Relaxed surfaces of ZnF2 (Pbcn)

Miller indices refer to the conventional cell with roughly a = 4.7 Å, b = 5.7 Å, c = 5.2 Å. A slab's termination, or an adsorbate's site, needn't be the most stable one. Unless it was free, the lattice is the bulk crystal's, which may come from another functional.

A (010) slab (16 F and 8 Zn atoms), relaxed in r2SCAN:
24
Lattice="4.6735 0 0 0 5.1383 0 0 0 23.9901" pbc="T T F"
F 1.142 2.727 6.979
F 3.532 4.98 6.979
Zn 0 1.285 7.459
Zn 2.337 3.854 8.141
F 1.265 0.335 8.58
F 3.409 2.234 8.58
F 1.244 2.955 9.783
F 3.429 4.753 9.783
Zn 2.337 1.285 10.128
Zn 0 3.854 11.048
F 1.081 0.406 11.381
F 3.592 2.164 11.381
F 1.081 2.975 12.609
F 3.592 4.733 12.609
Zn 0 1.285 12.942
Zn 2.337 3.854 13.862
F 1.244 0.386 14.207
F 3.429 2.184 14.207
F 1.265 2.904 15.41
F 3.409 4.803 15.41
Zn 2.337 1.285 15.849
Zn 0 3.854 16.531
F 1.142 0.158 17.011
F 3.532 2.411 17.011

A (110) slab (24 F and 12 Zn atoms), relaxed in r2SCAN:
36
Lattice="5.1383 0 0 0 7.3405 0 0 0 23.6252" pbc="T T F"
F 2.267 0.09 7.044
F 0.302 3.76 7.044
F 4.715 1.077 7.725
F 2.993 4.747 7.725
Zn 3.934 2.898 7.808
Zn 3.774 6.569 7.808
F 2.203 2.417 8.577
F 0.366 6.087 8.577
Zn 1.298 0.624 8.696
Zn 1.271 4.295 8.696
F 4.772 3.412 9.573
F 2.935 7.082 9.573
F 0.421 0.84 10.519
F 2.148 4.51 10.519
Zn 3.867 0.006 11.306
Zn 3.84 3.676 11.306
F 2.991 1.881 11.365
F 4.716 5.551 11.365
Zn 1.271 1.383 12.319
F 0.422 3.179 12.26
Zn 1.298 5.054 12.319
F 2.147 6.849 12.26
F 4.718 0.549 13.106
F 2.99 4.22 13.106
F 2.203 1.648 14.052
F 0.366 5.318 14.052
Zn 3.841 0.765 14.929
Zn 3.867 4.435 14.929
F 4.772 2.643 15.048
F 2.935 6.313 15.048
Zn 1.364 2.161 15.818
Zn 1.205 5.832 15.818
F 0.424 0.312 15.9
F 2.146 3.983 15.9
F 2.871 1.299 16.582
F 4.837 4.969 16.582

A (021) slab (40 F and 20 Zn atoms), relaxed in r2SCAN:
60
Lattice="4.6735 0 0 0 11.7325 0 0 0 25.621" pbc="T T F"
F 3.021 3.5 6.877
F 3.989 9.366 6.877
F 3.374 0.61 7.023
F 3.636 6.476 7.023
Zn 2.484 5.115 7.736
Zn 4.526 10.981 7.736
Zn 2.417 2.011 7.965
Zn 4.593 7.877 7.965
F 1.033 0.689 8.584
F 1.21 3.666 8.586
F 1.303 6.556 8.584
F 1.126 9.533 8.586
F 3.432 5.176 9.525
F 3.578 11.043 9.525
F 3.593 2.203 9.576
F 3.418 8.069 9.576
Zn 0.046 3.797 10.168
Zn 2.29 9.663 10.168
Zn 0.008 0.707 10.482
Zn 2.329 6.573 10.482
F 1.117 2.286 11.076
F 1.22 8.152 11.076
F 1.098 5.192 11.194
F 1.239 11.058 11.194
F 3.426 0.822 12.05
F 3.64 3.805 11.953
F 3.584 6.688 12.05
F 3.37 9.671 11.953
Zn 2.357 2.439 12.638
Zn 4.653 8.305 12.638
Zn 0.02 5.197 12.983
Zn 2.316 11.063 12.983
F 1.248 0.948 13.571
F 1.089 6.814 13.571
F 1.303 3.831 13.668
F 1.034 9.697 13.668
F 3.434 2.444 14.426
F 3.576 8.31 14.426
F 3.454 5.351 14.545
F 3.556 11.217 14.545
Zn 4.666 1.063 15.139
Zn 2.345 6.929 15.139
Zn 2.383 3.839 15.453
Zn 4.627 9.706 15.453
F 1.256 5.433 16.045
F 1.081 11.299 16.045
F 1.095 2.46 16.096
F 1.242 8.326 16.096
F 3.64 1.08 17.037
F 3.547 3.97 17.035
F 3.37 6.947 17.037
F 3.463 9.836 17.035
Zn 0.08 5.625 17.656
Zn 2.257 11.491 17.656
Zn 0.147 2.521 17.885
Zn 2.189 8.388 17.885
F 1.299 1.16 18.598
F 1.037 7.026 18.598
F 0.684 4.136 18.744
F 1.653 10.002 18.744

A (111) slab (32 F and 16 Zn atoms), relaxed in r2SCAN:
48
Lattice="6.9458 0 0 3.1446 6.6328 0 0 0 25.2945" pbc="T T F"
F 5.486 1.001 7.067
F 2.764 0.666 7.36
F 3.724 5.368 7.496
Zn 4.076 1.96 8.012
F 7.587 4.94 7.966
Zn 5.574 5.523 7.987
F 5.538 3.423 8.179
Zn 9.167 6.26 8.316
Zn 7.465 3.03 8.591
F 2.561 3.025 8.8
F 7.378 1.161 9.103
F 4.648 0.783 9.543
F 5.469 5.751 9.964
F 2.731 5.512 10.198
F 7.482 3.637 10.506
Zn 0.921 0.326 10.886
Zn 2.545 3.655 10.861
F 4.517 3.224 10.995
F 2.42 1.622 11.245
Zn 4.407 1.18 11.442
Zn 5.957 4.526 11.476
F 6.41 1.229 11.888
F 7.365 5.938 12.078
F 4.583 5.726 12.448
F 2.363 3.935 12.847
F 6.527 3.723 13.216
F 4.337 1.8 13.406
Zn 7.934 5.136 13.819
Zn 6.34 1.848 13.852
F 1.381 1.406 14.049
F 9.375 6.437 14.3
Zn 2.88 2.702 14.408
Zn 4.401 6.006 14.434
F 6.41 6.024 14.789
F 4.214 4.149 15.096
F 8.423 3.91 15.331
F 6.099 2.245 15.751
F 3.369 1.867 16.192
F 1.24 0.004 16.494
Zn 6.427 6.631 16.703
Zn 4.725 3.401 16.978
F 8.354 6.238 17.116
Zn 6.671 1.069 17.282
Zn 8.317 4.139 17.307
F 6.305 4.721 17.328
F 3.221 4.293 17.798
F 7.983 2.363 17.935
F 5.261 2.028 18.227

A (221) slab (56 F and 28 Zn atoms), relaxed in r2SCAN:
84
Lattice="7.3405 0 0 -2.9755 10.8903 0 0 0 26.7539" pbc="T T F"
F 0.114 2.348 7.092
F -1.157 4.639 7.937
F 4.745 2.083 7.97
F 0.81 10.406 8.097
Zn 6.532 1.196 8.293
F 2.415 3.085 8.326
Zn 2.877 1.17 8.371
Zn 0.539 3.813 8.372
F 3.449 5.631 8.408
Zn 4.434 4.016 8.47
F 1.088 0.342 8.602
F 4.52 8.462 8.725
F 1.745 7.917 9.573
F 3.091 10.712 9.585
F -0.281 2.528 9.721
F 0.863 5.281 9.7
Zn 3.618 7.078 9.705
Zn -0.026 7.067 9.989
Zn -2.359 9.836 10.035
Zn 1.307 9.884 9.963
F 5.565 6.273 10.248
F -0.527 8.975 10.188
F 3.413 0.867 10.286
F 4.523 3.597 10.41
F 3.168 5.811 11.286
F 4.094 8.479 11.291
F 1.863 3.084 11.39
F 0.829 0.349 11.49
Zn -0.011 2.206 11.641
Zn 3.659 2.246 11.664
Zn 1.415 5.009 11.752
Zn 5.048 5.041 11.775
F -0.485 4.186 11.949
F 0.522 6.826 11.904
F 5.534 1.456 12.041
F 1.537 9.653 12.002
F 4.148 3.688 13.021
F 3.172 0.941 13.122
F -1.088 9.118 13.082
F 5.235 6.444 13.164
Zn 4.359 8.283 13.236
Zn 0.714 8.299 13.269
Zn 1.396 0.144 13.518
Zn 5.041 0.128 13.485
F 0.519 1.983 13.59
F 2.582 7.485 13.632
F 1.607 4.739 13.733
F 3.867 10.199 13.671
F 0.22 6.971 14.713
F 5.232 1.601 14.85
F -1.101 4.241 14.804
F 1.241 9.664 14.751
Zn 0.706 3.386 14.979
Zn 4.339 3.418 15.002
Zn -1.575 6.221 15.113
Zn 2.095 6.181 15.09
F 4.925 8.078 15.264
F 3.891 5.343 15.363
F 2.586 2.615 15.468
F -1.316 10.838 15.463
F 1.231 4.83 16.344
F 0.19 2.153 16.506
F 2.342 7.56 16.468
F 3.305 10.342 16.566
Zn -2.202 9.481 16.718
Zn 5.781 1.36 16.765
Zn 1.472 9.433 16.791
Zn 2.136 1.349 17.049
F -1.305 5.899 17.033
F 4.891 3.146 17.054
F 4.009 0.51 17.181
F -0.313 8.605 17.169
F -1.742 10.855 18.029
F 4.666 8.084 18.151
F 2.305 2.796 18.346
Zn 1.321 4.411 18.284
Zn 5.215 4.614 18.382
F 3.34 5.342 18.428
Zn 2.878 7.257 18.383
Zn -0.778 7.231 18.461
F 1.968 8.911 18.657
F -0.429 3.788 18.816
F 1.009 6.344 18.784
F 5.64 6.078 19.662

A (120) slab (40 F and 20 Zn atoms), relaxed in r2SCAN:
60
Lattice="5.1383 0 0 0 10.9274 0 0 0 26.0782" pbc="T T F"
F 5.044 9.232 6.968
F 0.457 1.12 7.139
Zn 4.155 10.889 7.55
Zn 1.353 8.573 7.99
F 2.382 10.254 8.015
F 3.143 1.762 8.119
F 2.81 7.406 8.105
F 2.256 4.499 8.387
Zn 3.811 3.489 8.806
Zn 1.408 1.088 8.869
F 4.721 5.257 9.316
F 0.397 2.744 9.397
F 4.929 10.773 9.402
F 0.325 8.006 9.545
Zn 3.75 6.955 9.775
Zn 1.29 4.486 10.123
F 2.196 0.579 10.64
F 2.946 3.336 10.624
F 2.892 8.734 10.553
F 2.118 6.204 10.689
Zn 3.862 10.421 11.049
Zn 1.229 7.899 11.44
F 4.65 6.868 11.711
F 4.731 1.237 11.83
F 0.403 4.057 11.89
F 0.412 9.655 11.879
Zn 3.869 2.968 12.33
Zn 1.299 0.468 12.58
F 2.987 10.32 12.907
F 2.142 2.197 13.048
F 2.997 4.733 13.03
F 2.151 7.537 13.171
Zn 3.839 6.461 13.498
Zn 1.269 3.962 13.748
F 4.736 2.873 14.188
F 0.408 5.692 14.248
F 4.726 8.203 14.199
F 0.488 0.062 14.367
Zn 3.909 9.958 14.638
Zn 1.276 7.436 15.03
F 3.02 0.726 15.389
F 2.943 6.351 15.438
F 2.192 3.594 15.454
F 2.246 9.123 15.526
Zn 3.848 2.444 15.955
Zn 1.388 10.903 16.303
F 4.813 9.851 16.534
F 4.742 4.186 16.681
F 0.209 7.084 16.676
F 0.417 1.673 16.762
Zn 3.731 5.842 17.209
Zn 1.328 3.441 17.272
F 2.883 2.431 17.691
F 1.995 5.168 17.96
F 2.328 10.451 17.973
F 2.757 7.604 18.063
Zn 3.786 9.284 18.088
Zn 0.983 6.969 18.528
F 4.681 5.809 18.939
F 0.094 8.626 19.11
